Relaxed point defects in MoWSe4 (Cmc21)

Each is one defect in a periodic cell, named by the atoms that it adds and removes. Nearby atoms may have rearranged, and its site needn't be the most stable one. Unless it was free, the lattice is the bulk crystal's, which may come from another functional.

One W vacancy (Mo8Se32W7, charge -4, atomic moments summing to 1.7 μB), relaxed in r2SCAN+rVV10:
47
Lattice="-7.1715 -3.301 5.7175 7.1715 3.301 5.7175 -7.1715 9.903 0" pbc="T T T"
Se -1.598 0.908 1.864
Se 1.646 0.904 1.885
Se -5.519 4.151 1.916
Se -5.505 7.449 1.864
Se -1.661 4.141 1.986
W -7.184 5.823 2.831
Mo -7.158 9.111 2.834
W 0.016 2.526 2.958
Mo -0.022 5.762 2.98
Se -5.365 -0.977 4.694
Se -8.976 2.622 4.702
Se -8.869 5.849 4.709
Se -5.505 5.807 4.717
Se -8.83 9.111 4.735
Se -5.498 9.09 4.74
Se -1.671 9.068 4.728
Se -1.67 12.349 4.725
Se -5.713 2.381 4.845
Se -1.676 2.486 4.816
Se 1.685 2.491 4.83
Se -1.695 5.766 4.844
Se 1.683 5.769 4.824
Mo -7.122 -2.564 5.631
Mo -7.216 4.201 5.633
Mo 0.012 0.817 5.735
W -7.174 7.445 5.671
Mo -0.01 7.439 5.732
W 0.004 10.713 5.669
W -0.001 4.13 5.773
Se -1.641 0.814 7.644
Se 1.685 0.787 7.621
Se -8.826 4.067 7.594
Se -5.564 4.06 7.58
Se -8.838 7.408 7.581
Se -5.508 7.381 7.58
Se -1.688 7.475 7.616
Se -1.66 10.776 7.58
Se -5.534 0.818 7.679
Se -1.652 4.1 7.695
Se 1.656 4.152 7.692
W -7.184 5.748 8.538
W 0.047 2.441 8.581
Mo -0.043 5.83 8.581
Mo -7.155 9.029 8.563
Se -5.514 5.746 10.439
Se -5.464 9.001 10.437
Se -1.452 2.569 10.555

One W vacancy (Mo8Se32W7, charge -3, atomic moments summing to 2.6 μB), relaxed in r2SCAN+rVV10:
47
Lattice="-7.1715 -3.301 5.7175 7.1715 3.301 5.7175 -7.1715 9.903 0" pbc="T T T"
Se -1.602 0.896 1.867
Se 1.675 0.886 1.901
Se -5.508 4.162 1.909
Se -5.507 7.442 1.87
Se -1.66 4.134 1.969
W -7.185 5.813 2.835
Mo -7.153 9.108 2.842
W 0.02 2.517 2.927
Mo -0.032 5.749 2.959
Se -5.357 -0.968 4.687
Se -8.973 2.614 4.702
Se -8.867 5.847 4.718
Se -5.517 5.784 4.731
Se -8.828 9.107 4.739
Se -5.493 9.082 4.748
Se -1.675 9.076 4.735
Se -1.652 12.379 4.742
Se -5.685 2.37 4.815
Se -1.661 2.478 4.807
Se 1.678 2.489 4.82
Se -1.691 5.77 4.844
Se 1.668 5.777 4.817
Mo -7.238 4.178 5.646
Mo -7.1 -2.53 5.664
Mo 0.015 0.808 5.737
W -7.172 7.446 5.681
Mo -0.013 7.447 5.735
W 0.003 10.713 5.679
W 0 4.131 5.766
Se -5.555 0.825 7.644
Se -1.652 0.804 7.635
Se 1.697 0.783 7.62
Se -8.845 4.076 7.604
Se -5.575 4.06 7.579
Se -8.836 7.415 7.588
Se -5.51 7.381 7.59
Se -1.698 7.478 7.619
Se -1.659 10.774 7.588
Se -1.641 4.103 7.694
Se 1.646 4.144 7.69
W -7.19 5.751 8.546
W 0.038 2.414 8.581
Mo -0.03 5.852 8.572
Mo -7.153 9.044 8.563
Se -5.515 5.751 10.442
Se -5.47 9.013 10.449
Se -1.465 2.6 10.531

One W vacancy (Mo8Se32W7, charge -5, atomic moments summing to 0.8 μB), relaxed in r2SCAN+rVV10:
47
Lattice="-7.1715 -3.301 5.7175 7.1715 3.301 5.7175 -7.1715 9.903 0" pbc="T T T"
Se -1.618 0.893 1.877
Se 1.66 0.893 1.907
Se -5.499 4.18 1.899
Se -5.509 7.453 1.858
Se -1.648 4.134 1.966
W -7.185 5.825 2.822
Mo -7.16 9.114 2.837
W 0.008 2.503 2.936
Mo -0.012 5.763 2.97
Se -5.372 -0.995 4.692
Se -8.967 2.64 4.699
Se -5.507 5.802 4.715
Se -8.87 5.85 4.708
Se -8.829 9.111 4.736
Se -5.498 9.088 4.738
Se -1.674 9.069 4.726
Se -1.667 12.36 4.727
Se -5.697 2.419 4.813
Se -1.669 2.49 4.815
Se 1.681 2.503 4.819
Se -1.69 5.757 4.839
Se 1.677 5.768 4.83
Mo -7.116 -2.577 5.683
Mo 0.015 0.821 5.734
Mo -7.222 4.224 5.668
W -7.173 7.442 5.663
Mo -0.014 7.439 5.735
W 0.001 10.717 5.657
W 0 4.13 5.783
Se -1.66 0.787 7.624
Se -8.83 4.066 7.611
Se -5.556 4.065 7.587
Se -8.835 7.403 7.579
Se -5.51 7.377 7.578
Se -1.708 7.5 7.605
Se -5.47 10.666 7.607
Se -1.661 10.778 7.575
Se -5.541 0.829 7.665
Se -1.619 4.101 7.736
Se 1.621 4.146 7.736
W -7.184 5.742 8.541
W 0.039 2.361 8.593
Mo -0.036 5.908 8.577
Mo -7.156 9.03 8.553
Se -5.516 5.746 10.44
Se -5.467 9.006 10.439
Se -1.456 2.547 10.531

One Mo vacancy (Mo7Se32W8, charge -3, atomic moments summing to 2.6 μB), relaxed in r2SCAN+rVV10:
47
Lattice="-7.1715 -3.301 5.7175 7.1715 3.301 5.7175 -7.1715 9.903 0" pbc="T T T"
Se 1.59 0.823 1.917
Se -5.506 4.146 1.885
Se -1.672 4.077 1.885
Se -5.513 7.485 1.878
Se -1.694 0.826 2
W -7.157 5.804 2.834
Mo -0.019 5.752 2.845
W -0.038 2.44 2.933
Mo -7.167 9.103 2.964
Se -8.871 2.543 4.734
Se -5.509 2.479 4.745
Se -8.827 5.806 4.732
Se -5.496 5.784 4.736
Se 1.659 5.751 4.74
Se -1.654 9.074 4.733
Se -5.651 -0.895 4.786
Se -1.684 2.469 4.832
Se 1.659 2.476 4.797
Se -1.677 5.771 4.752
Se -8.846 9.076 4.832
Se -5.485 9.086 4.83
Se -1.464 12.487 4.827
W 0.063 10.679 5.635
W -7.234 0.889 5.652
Mo -7.171 4.142 5.69
W -0.011 4.143 5.727
W -7.156 7.413 5.727
Mo 0.001 7.412 5.693
Mo 0.002 0.825 5.782
Se -5.577 0.757 7.58
Se -8.836 4.118 7.601
Se -5.508 4.083 7.602
Se -1.684 4.164 7.617
Se 1.661 4.161 7.614
Se -8.825 7.4 7.624
Se -5.47 7.374 7.603
Se -1.662 7.471 7.604
Se -1.604 10.788 7.565
Se -1.635 0.811 7.709
Se 1.665 0.848 7.692
W -0.009 2.536 8.569
W -7.153 5.744 8.558
Mo -0.012 5.812 8.569
Mo -7.122 9.012 8.567
Se -1.752 2.589 10.433
Se -5.472 5.712 10.442
Se -5.358 8.931 10.419

One interstitial Se atom (Mo8Se33W8, charge -2), relaxed in r2SCAN+rVV10:
49
Lattice="-7.1715 -3.301 5.7175 7.1715 3.301 5.7175 -7.1715 9.903 0" pbc="T T T"
Se -1.656 0.808 1.89
Se 1.681 0.818 1.906
Se -5.52 4.139 1.888
Se -1.705 4.086 1.886
Se -5.503 7.411 1.906
W -0.002 2.448 2.842
W -7.187 5.782 2.845
Mo -0.062 5.76 2.855
Mo -7.161 9.066 2.858
Se -8.889 2.469 4.744
Se 1.707 2.476 4.732
Se -8.861 5.8 4.748
Se 1.65 5.795 4.726
Se -1.636 12.384 4.748
Se -5.489 -0.795 4.779
Se -5.547 2.492 4.776
Se -1.617 2.456 4.76
Se -5.536 5.748 4.764
Se -1.694 5.74 4.79
Se -5.486 9.046 4.762
Se -8.817 9.102 4.776
Se -1.704 9.097 4.784
Mo -7.148 -2.48 5.711
W -7.21 0.832 5.691
Mo 0.056 0.824 5.727
Mo -7.234 4.121 5.726
W 0.033 4.117 5.691
W -7.176 7.425 5.716
Mo -0.032 7.426 5.708
W -0.003 10.728 5.729
Se -3.581 2.472 6.716
Se -5.567 0.82 7.61
Se -1.597 0.817 7.639
Se 1.725 0.823 7.635
Se -8.903 4.129 7.634
Se -5.591 4.139 7.64
Se -1.613 4.126 7.612
Se 1.7 4.16 7.604
Se -5.501 7.37 7.61
Se -1.684 7.429 7.623
Se -8.85 7.48 7.611
Se -1.675 10.737 7.624
W 0.056 2.488 8.561
W -7.251 5.801 8.583
Mo -0.001 5.798 8.579
Mo -7.097 9.053 8.596
Se -1.652 2.453 10.434
Se -5.546 5.769 10.456
Se -5.471 9.055 10.512

One interstitial Se atom (Mo8Se33W8, charge -1, atomic moments summing to 0.8 μB), loosely relaxed in r2SCAN+rVV10:
49
Lattice="-7.1715 -3.301 5.7175 7.1715 3.301 5.7175 -7.1715 9.903 0" pbc="T T T"
Se -1.65 0.811 1.893
Se 1.693 0.812 1.9
Se -5.527 4.137 1.892
Se -1.693 4.085 1.891
Se -5.506 7.406 1.909
W 0.018 2.445 2.83
W -7.193 5.778 2.849
Mo -0.068 5.778 2.86
Mo -7.155 9.071 2.861
Se -8.891 2.468 4.74
Se -1.599 2.454 4.75
Se 1.711 2.476 4.727
Se 1.654 5.802 4.722
Se -5.487 -0.796 4.778
Se -5.567 2.493 4.766
Se -5.541 5.746 4.766
Se -1.694 5.74 4.788
Se -8.868 5.806 4.75
Se -5.48 9.041 4.763
Se -8.813 9.105 4.777
Se -1.706 9.097 4.79
Se -1.633 12.384 4.755
Mo -7.144 -2.476 5.713
W -7.221 0.824 5.682
Mo 0.068 0.82 5.726
Mo -7.246 4.125 5.726
W 0.044 4.124 5.681
W -7.177 7.425 5.717
Mo -0.035 7.421 5.712
W -0.003 10.728 5.732
Se -3.582 2.476 6.735
Se -5.572 0.843 7.594
Se -1.572 0.794 7.643
Se 1.736 0.812 7.636
Se -8.913 4.14 7.636
Se -1.606 4.102 7.595
Se -5.614 4.158 7.644
Se 1.687 4.158 7.61
Se -5.503 7.37 7.615
Se -1.697 7.437 7.619
Se -8.849 7.481 7.615
Se -1.672 10.744 7.628
W 0.064 2.467 8.567
W -7.255 5.806 8.588
Mo -0.021 5.802 8.565
Mo -7.094 9.049 8.6
Se -1.656 2.447 10.43
Se -5.549 5.768 10.463
Se -5.469 9.054 10.517

One interstitial W atom (Mo8Se32W9, charge +4), relaxed in r2SCAN+rVV10:
49
Lattice="-7.1715 -3.301 5.7175 7.1715 3.301 5.7175 -7.1715 9.903 0" pbc="T T T"
Se -5.471 4.096 1.838
Se -1.701 4.15 1.832
Se -1.698 0.789 1.91
Se 1.62 0.85 1.928
Se -5.479 7.458 1.9
W -0.082 2.497 2.844
W -7.092 5.747 2.844
Mo 0.002 5.715 2.819
Mo -7.171 9.075 2.911
Se -5.548 -0.852 4.718
Se -1.856 2.441 4.749
Se -5.348 2.467 4.699
Se -5.324 5.81 4.742
Se -1.834 5.766 4.707
Se -1.624 9.102 4.72
Se 1.529 2.488 4.775
Se -8.738 2.553 4.785
Se 1.566 5.691 4.786
Se -8.699 5.753 4.779
Se -8.844 8.989 4.801
Se -5.502 9.154 4.802
Se -1.681 12.353 4.784
Mo -7.197 -2.487 5.725
W -7.143 0.839 5.706
Mo -6.997 4.133 5.712
W -3.588 4.119 5.734
W -0.163 4.109 5.702
W -7.087 7.429 5.747
Mo -0.039 7.403 5.717
W 0.024 10.737 5.713
Mo -0.092 0.818 5.757
Se -5.51 0.76 7.626
Se 1.607 0.864 7.625
Se -8.714 4.148 7.565
Se 1.544 4.096 7.556
Se -1.833 4.17 7.649
Se -8.781 7.38 7.618
Se -1.667 7.487 7.641
Se -1.619 10.7 7.636
Se -1.736 0.77 7.671
Se -5.334 4.075 7.661
Se -5.44 7.475 7.659
Mo -0.002 5.832 8.534
W -0.093 2.468 8.562
W -7.079 5.776 8.564
Mo -7.173 9.074 8.606
Se -1.691 2.495 10.513
Se -5.485 5.755 10.516
Se -5.493 9.097 10.501

One interstitial W atom (Mo8Se32W9, charge +3, atomic moments summing to 2.6 μB), relaxed in r2SCAN+rVV10:
49
Lattice="-7.1715 -3.301 5.7175 7.1715 3.301 5.7175 -7.1715 9.903 0" pbc="T T T"
Se -5.467 4.109 1.849
Se -1.705 4.138 1.842
Se -1.697 0.792 1.91
Se 1.63 0.845 1.926
Se -5.482 7.455 1.899
W -0.068 2.491 2.838
Mo 0 5.711 2.821
W -7.106 5.754 2.839
Mo -7.173 9.076 2.893
Se -5.545 -0.85 4.729
Se -5.402 2.426 4.707
Se -1.814 2.426 4.745
Se -5.362 5.828 4.739
Se -1.775 5.807 4.715
Se -1.628 9.098 4.729
Se -8.759 2.538 4.781
Se 1.552 2.485 4.772
Se 1.589 5.707 4.781
Se -8.723 5.755 4.775
Se -8.833 9.006 4.799
Se -5.514 9.138 4.8
Se -1.676 12.354 4.782
Mo -7.197 -2.487 5.73
W -7.16 0.828 5.72
Mo -7.042 4.129 5.711
W -3.59 4.122 5.702
W -0.119 4.113 5.698
Mo -0.019 7.416 5.732
W 0.021 10.736 5.716
Mo -0.072 0.823 5.767
W -7.106 7.423 5.756
Se -5.509 0.761 7.625
Se 1.628 0.851 7.627
Se -8.737 4.141 7.57
Se 1.566 4.103 7.562
Se -8.8 7.392 7.619
Se -1.668 7.486 7.639
Se -1.63 10.703 7.633
Se -1.729 0.777 7.668
Se -5.381 4.083 7.677
Se -1.781 4.161 7.659
Se -5.448 7.467 7.656
Mo 0 5.837 8.537
W -0.068 2.454 8.555
W -7.104 5.787 8.557
Mo -7.174 9.074 8.598
Se -1.685 2.484 10.499
Se -5.491 5.765 10.502
Se -5.499 9.095 10.499

One interstitial Mo atom (Mo9Se32W8, charge +4), relaxed in r2SCAN+rVV10:
49
Lattice="-7.1715 -3.301 5.7175 7.1715 3.301 5.7175 -7.1715 9.903 0" pbc="T T T"
Se -5.471 4.1 1.84
Se -1.701 4.144 1.834
Se -1.693 0.79 1.908
Se 1.622 0.847 1.926
Se -5.482 7.456 1.899
W -0.077 2.495 2.846
W -7.097 5.747 2.845
Mo -0.001 5.715 2.82
Mo -7.17 9.075 2.91
Se -5.542 -0.851 4.721
Se -1.836 2.437 4.741
Se -5.375 2.461 4.693
Se -5.344 5.812 4.738
Se -1.807 5.774 4.7
Se -1.63 9.102 4.723
Se -8.743 2.549 4.786
Se 1.538 2.488 4.776
Se 1.57 5.694 4.786
Se -8.708 5.754 4.778
Se -8.845 8.995 4.798
Se -5.5 9.147 4.8
Se -1.681 12.355 4.783
Mo -7.194 -2.487 5.722
W -7.143 0.837 5.706
Mo -7.007 4.133 5.713
Mo -3.573 4.118 5.74
W -0.159 4.109 5.704
W -7.094 7.43 5.745
Mo -0.039 7.405 5.719
W 0.022 10.737 5.71
Mo -0.085 0.817 5.752
Se -5.508 0.761 7.626
Se 1.612 0.86 7.624
Se -8.723 4.148 7.568
Se 1.551 4.098 7.559
Se -8.786 7.385 7.617
Se -1.671 7.487 7.641
Se -1.621 10.703 7.635
Se -1.731 0.773 7.667
Se -5.364 4.075 7.674
Se -1.805 4.172 7.664
Se -5.444 7.472 7.656
Mo -0.002 5.833 8.535
W -0.085 2.465 8.565
W -7.088 5.779 8.567
Mo -7.173 9.074 8.604
Se -1.689 2.493 10.511
Se -5.487 5.755 10.513
Se -5.492 9.095 10.499

One interstitial Mo atom (Mo9Se32W8, charge +2, atomic moments summing to 3.5 μB), loosely relaxed in r2SCAN+rVV10:
49
Lattice="-7.1715 -3.301 5.7175 7.1715 3.301 5.7175 -7.1715 9.903 0" pbc="T T T"
Se -1.679 0.807 1.912
Se 1.652 0.827 1.921
Se -5.482 4.126 1.886
Se -1.689 4.124 1.878
Se -5.501 7.441 1.901
W -0.023 2.484 2.835
Mo -0.001 5.741 2.841
W -7.15 5.762 2.838
Mo -7.174 9.076 2.888
Se -5.491 2.426 4.736
Se -5.474 5.823 4.744
Se -1.686 5.809 4.743
Se -5.522 -0.849 4.756
Se -1.694 2.435 4.751
Se -8.804 2.492 4.774
Se 1.615 2.472 4.766
Se -8.786 5.771 4.769
Se 1.636 5.753 4.773
Se -8.841 9.044 4.793
Se -5.508 9.104 4.793
Se -1.653 9.094 4.755
Se -1.675 12.367 4.782
Mo -3.598 4.093 5.446
Mo -7.183 -2.488 5.731
W -7.172 0.807 5.727
Mo -7.128 4.123 5.722
W -0.033 4.123 5.711
W -7.152 7.437 5.748
Mo -0.004 7.435 5.735
W 0.006 10.735 5.718
Mo -0.027 0.812 5.762
Se -5.502 0.793 7.623
Se 1.657 0.83 7.64
Se -8.8 4.132 7.604
Se -1.695 4.14 7.646
Se 1.63 4.114 7.595
Se -8.829 7.415 7.63
Se -5.487 7.442 7.647
Se -1.673 7.453 7.634
Se -1.653 10.72 7.628
Se -1.691 0.806 7.659
Se -5.467 4.108 7.661
W -0.02 2.463 8.574
W -7.152 5.78 8.575
Mo 0.002 5.808 8.557
Mo -7.174 9.075 8.601
Se -1.675 2.47 10.489
Se -5.5 5.779 10.491
Se -5.501 9.081 10.499

One interstitial Mo atom (Mo9Se32W8, charge +3, atomic moments summing to 2.7 μB), relaxed in r2SCAN+rVV10:
49
Lattice="-7.1715 -3.301 5.7175 7.1715 3.301 5.7175 -7.1715 9.903 0" pbc="T T T"
Se -1.687 0.801 1.91
Se 1.64 0.837 1.922
Se -5.471 4.118 1.86
Se -1.7 4.129 1.852
Se -5.49 7.447 1.9
W -0.046 2.488 2.836
Mo 0.001 5.715 2.822
W -7.128 5.757 2.838
Mo -7.173 9.076 2.89
Se -5.535 -0.846 4.739
Se -5.452 2.444 4.721
Se -1.756 2.436 4.749
Se -5.421 5.813 4.746
Se -1.725 5.794 4.727
Se -1.638 9.095 4.74
Se -8.789 2.516 4.77
Se 1.591 2.474 4.765
Se 1.617 5.727 4.771
Se -8.763 5.769 4.767
Se -8.834 9.026 4.797
Se -5.512 9.119 4.798
Se -1.675 12.359 4.78
Mo -7.19 -2.487 5.729
W -7.167 0.823 5.72
Mo -7.104 4.128 5.711
Mo -3.583 4.122 5.704
W -0.062 4.114 5.699
Mo -0.012 7.42 5.733
W 0.016 10.736 5.716
Mo -0.049 0.821 5.766
W -7.129 7.425 5.755
Se -5.502 0.77 7.617
Se 1.645 0.841 7.632
Se -8.771 4.135 7.59
Se 1.598 4.11 7.581
Se -1.729 4.151 7.645
Se -8.817 7.402 7.624
Se -1.675 7.477 7.632
Se -1.64 10.712 7.629
Se -1.714 0.786 7.662
Se -5.436 4.093 7.658
Se -5.463 7.457 7.651
Mo -0.001 5.834 8.54
W -0.044 2.452 8.558
W -7.128 5.788 8.56
Mo -7.173 9.074 8.597
Se -1.678 2.476 10.491
Se -5.497 5.771 10.494
Se -5.499 9.09 10.497

One interstitial Mo atom (Mo9Se32W8, charge +1, atomic moments summing to 2.8 μB), loosely relaxed in r2SCAN+rVV10:
49
Lattice="-7.1715 -3.301 5.7175 7.1715 3.301 5.7175 -7.1715 9.903 0" pbc="T T T"
Se -1.676 0.81 1.912
Se 1.65 0.832 1.919
Se -5.467 4.117 1.895
Se -1.706 4.128 1.886
Se -5.499 7.435 1.903
W -0.023 2.5 2.829
W -7.149 5.745 2.833
Mo 0.005 5.725 2.826
Mo -7.172 9.075 2.889
Se -5.47 2.421 4.748
Se -1.705 2.425 4.743
Se -5.465 5.824 4.743
Se -5.526 -0.842 4.759
Se -8.8 2.494 4.772
Se 1.614 2.479 4.763
Se -8.785 5.768 4.766
Se -1.72 5.814 4.757
Se 1.627 5.751 4.771
Se -8.839 9.046 4.794
Se -5.504 9.1 4.795
Se -1.647 9.089 4.761
Se -1.676 12.365 4.78
Mo -3.586 4.117 5.484
Mo -7.183 -2.489 5.728
W -7.175 0.808 5.742
Mo -7.122 4.125 5.719
W -0.047 4.122 5.705
W -7.151 7.434 5.747
W 0.01 10.736 5.716
Mo -0.023 0.812 5.759
Mo -0.002 7.435 5.757
Se -5.483 0.803 7.616
Se 1.657 0.835 7.641
Se -8.795 4.124 7.603
Se -5.44 4.108 7.647
Se -1.727 4.141 7.632
Se 1.621 4.121 7.59
Se -8.829 7.41 7.631
Se -5.487 7.43 7.645
Se -1.692 7.443 7.631
Se -1.649 10.716 7.627
Se -1.69 0.814 7.655
Mo -0.006 5.819 8.546
W -0.021 2.471 8.575
W -7.154 5.773 8.577
Mo -7.173 9.075 8.596
Se -1.677 2.472 10.49
Se -5.498 5.777 10.492
Se -5.498 9.082 10.497

Se in place of one W atom (Mo8Se33W7, charge +2), loosely relaxed in r2SCAN+rVV10:
48
Lattice="-7.1715 -3.301 5.7175 7.1715 3.301 5.7175 -7.1715 9.903 0" pbc="T T T"
Se -1.613 0.898 1.896
Se 1.663 0.872 1.891
Se -5.49 4.163 1.902
Se -5.5 7.449 1.882
Se -1.618 4.14 2.044
W -7.169 5.81 2.836
Mo -7.163 9.106 2.854
W 0.052 2.503 2.995
Mo -0.021 5.756 3
Se -5.484 -1.006 4.714
Se -8.91 2.681 4.709
Se -5.493 2.666 4.746
Se -8.866 5.866 4.715
Se -5.489 5.863 4.725
Se -8.849 9.097 4.741
Se -1.665 9.055 4.745
Se -1.692 12.289 4.733
Se -1.685 2.48 4.811
Se 1.696 5.768 4.833
Se -5.503 9.092 4.757
Se 1.702 2.458 4.861
Se -1.688 5.783 4.857
Se -7.231 0.829 5.051
Mo -7.164 -2.621 5.664
Mo -0.008 0.81 5.732
W 0.004 4.122 5.74
Mo -7.183 4.265 5.667
Mo 0.011 7.433 5.734
W -7.181 7.457 5.693
W 0.005 10.698 5.693
Se -1.69 0.782 7.603
Se 1.671 0.784 7.61
Se -8.829 4.075 7.614
Se -5.543 4.068 7.612
Se -1.679 4.122 7.638
Se -8.846 7.4 7.601
Se -5.514 7.398 7.598
Se -1.674 7.472 7.603
Se -1.66 10.759 7.598
Se 1.668 4.121 7.655
Se -5.497 0.809 7.787
W -0.009 2.414 8.52
Mo -0.01 5.83 8.54
W -7.177 5.749 8.559
Mo -7.18 9.045 8.566
Se -1.717 2.262 10.427
Se -5.48 8.987 10.441
Se -5.499 5.756 10.451

Se in place of one W atom (Mo8Se33W7, charge +4), relaxed in r2SCAN+rVV10:
48
Lattice="-7.1715 -3.301 5.7175 7.1715 3.301 5.7175 -7.1715 9.903 0" pbc="T T T"
Se -1.656 0.845 1.894
Se 1.669 0.847 1.897
Se -5.466 4.199 1.874
Se -5.501 7.441 1.889
Se -1.653 4.115 2.059
W -7.168 5.793 2.848
Mo -7.168 9.096 2.848
W 0.002 2.423 2.989
Mo 0.008 5.82 2.984
Se -5.56 -0.933 4.698
Se -8.84 2.615 4.69
Se -5.55 2.584 4.704
Se -8.856 5.85 4.736
Se -5.476 5.851 4.736
Se -8.842 9.088 4.749
Se -5.501 9.087 4.75
Se -1.663 9.059 4.74
Se -1.69 12.3 4.744
Se -1.7 2.469 4.825
Se 1.704 2.466 4.824
Se -1.692 5.772 4.828
Se 1.701 5.773 4.832
Mo -7.162 -2.619 5.682
Se -7.299 0.822 5.664
Mo 0.002 0.819 5.734
W 0.004 4.12 5.732
Mo -7.165 4.255 5.685
Mo 0.006 7.424 5.731
W -7.17 7.454 5.698
W 0.003 10.696 5.699
Se -1.709 0.753 7.594
Se -8.83 4.103 7.614
Se -5.496 4.104 7.612
Se -8.834 7.406 7.609
Se -5.503 7.409 7.607
Se -1.696 7.495 7.594
Se -5.461 10.655 7.591
Se -1.664 10.74 7.607
Se -5.569 0.817 7.732
Se -1.641 4.123 7.663
Se 1.657 4.121 7.662
W 0.007 2.356 8.462
Mo 0.009 5.886 8.486
W -7.165 5.752 8.557
Mo -7.171 9.063 8.576
Se -1.658 2.332 10.388
Se -5.498 5.76 10.458
Se -5.475 8.995 10.46

Se in place of one W atom (Mo8Se33W7, charge -2, atomic moments summing to 1.7 μB), relaxed in r2SCAN+rVV10:
48
Lattice="-7.1715 -3.301 5.7175 7.1715 3.301 5.7175 -7.1715 9.903 0" pbc="T T T"
Se -1.638 0.872 1.926
Se 1.633 0.87 1.925
Se -5.469 4.191 1.899
Se -5.512 7.454 1.881
Se -1.641 4.123 2.011
W -7.172 5.81 2.843
Mo -7.173 9.101 2.868
W -0.001 2.507 2.964
Mo -0.002 5.762 2.968
Se -5.423 -1.051 4.735
Se -8.918 2.668 4.74
Se -5.43 2.67 4.739
Se -8.861 5.844 4.732
Se -5.482 5.844 4.73
Se -1.668 9.051 4.75
Se -1.703 12.296 4.739
Se -1.675 2.477 4.843
Se 1.672 2.477 4.843
Se -1.678 5.767 4.845
Se 1.673 5.768 4.846
Se -8.842 9.097 4.764
Se -5.504 9.095 4.764
Se -7.174 0.813 4.901
Mo -7.175 -2.637 5.703
Mo -7.172 4.26 5.704
W -7.174 7.448 5.685
W -0.002 10.7 5.684
Mo 0 0.81 5.765
W -0.002 4.123 5.767
Mo -0.003 7.435 5.763
Se -1.698 0.768 7.623
Se -8.817 4.084 7.635
Se -5.529 4.082 7.637
Se -8.834 7.395 7.599
Se -5.517 7.394 7.6
Se -1.704 7.495 7.619
Se -5.479 10.667 7.626
Se -1.66 10.757 7.599
Se -5.535 0.82 7.727
Se -1.644 4.123 7.692
Se 1.64 4.123 7.692
W -0.001 2.338 8.578
W -7.174 5.746 8.569
Mo -0.002 5.931 8.561
Mo -7.175 9.04 8.575
Se -1.751 2.25 10.452
Se -5.508 5.749 10.467
Se -5.477 8.994 10.458

Se in place of one W atom (Mo8Se33W7, charge +3, atomic moments summing to 0.7 μB), relaxed in r2SCAN+rVV10:
48
Lattice="-7.1715 -3.301 5.7175 7.1715 3.301 5.7175 -7.1715 9.903 0" pbc="T T T"
Se -1.644 0.865 1.905
Se 1.653 0.857 1.902
Se -5.488 4.165 1.895
Se -5.5 7.446 1.888
Se -1.484 4.123 1.995
W -7.17 5.807 2.836
Mo -7.172 9.095 2.857
W 0.014 2.436 3.035
Mo 0.015 5.81 3.035
Se -5.49 -1.013 4.73
Se -8.908 2.696 4.717
Se -5.49 2.673 4.739
Se -8.862 5.866 4.721
Se -5.487 5.862 4.727
Se -1.665 9.061 4.745
Se -1.695 12.287 4.734
Se -1.711 2.475 4.833
Se 1.721 2.465 4.85
Se -1.703 5.776 4.842
Se -8.848 9.087 4.752
Se -5.503 9.086 4.757
Se 1.722 5.775 4.856
Se -7.226 0.836 4.965
Mo -7.173 -2.624 5.676
Mo -0.005 0.818 5.719
W 0.004 4.125 5.719
Mo -7.18 4.271 5.68
Mo 0.009 7.427 5.721
W -7.176 7.456 5.702
W 0 10.697 5.702
Se -1.691 0.78 7.597
Se 1.671 0.785 7.607
Se -8.821 4.087 7.626
Se -5.517 4.097 7.617
Se -1.678 4.123 7.628
Se 1.664 4.12 7.646
Se -8.846 7.403 7.606
Se -5.506 7.41 7.605
Se -1.676 7.474 7.596
Se -1.67 10.748 7.603
Se -5.603 0.821 7.765
W -0.012 2.409 8.517
Mo -0.01 5.838 8.531
W -7.171 5.76 8.561
Mo -7.18 9.048 8.567
Se -1.722 2.253 10.425
Se -5.486 8.99 10.449
Se -5.5 5.766 10.46

Se in place of one W atom (Mo8Se33W7, charge +1, atomic moments summing to 2.4 μB), relaxed in r2SCAN+rVV10:
48
Lattice="-7.1715 -3.301 5.7175 7.1715 3.301 5.7175 -7.1715 9.903 0" pbc="T T T"
Se -1.653 0.844 1.918
Se 1.647 0.842 1.915
Se -5.49 4.162 1.892
Se -5.505 7.44 1.883
Se -1.547 4.123 1.993
W -7.168 5.8 2.841
Mo -7.174 9.083 2.858
W 0 2.434 2.993
Mo 0.003 5.812 3.001
Se -5.449 -1.006 4.719
Se -8.916 2.671 4.725
Se -5.438 2.664 4.728
Se -8.855 5.843 4.729
Se -5.484 5.845 4.731
Se -1.666 9.063 4.749
Se -1.696 12.309 4.74
Se -1.704 2.478 4.824
Se 1.701 2.474 4.825
Se -1.702 5.772 4.83
Se 1.705 5.769 4.835
Se -8.844 9.086 4.756
Se -5.506 9.088 4.758
Se -7.185 0.837 4.972
Mo -7.177 -2.612 5.697
Mo -0.005 0.823 5.726
W -0.001 4.124 5.723
Mo -7.17 4.256 5.699
Mo 0.004 7.424 5.727
W -7.173 7.451 5.696
W -0.002 10.705 5.695
Se -1.687 0.786 7.606
Se 1.67 0.786 7.608
Se -8.821 4.109 7.631
Se -5.517 4.111 7.631
Se -1.664 4.124 7.641
Se 1.658 4.118 7.645
Se -8.84 7.409 7.603
Se -5.509 7.415 7.604
Se -1.672 7.466 7.607
Se -1.667 10.737 7.602
Se -5.616 0.819 7.716
W -0.006 2.402 8.531
Mo -0.001 5.843 8.546
W -7.171 5.768 8.566
Mo -7.178 9.053 8.571
Se -1.735 2.289 10.432
Se -5.504 5.766 10.466
Se -5.486 9.011 10.457
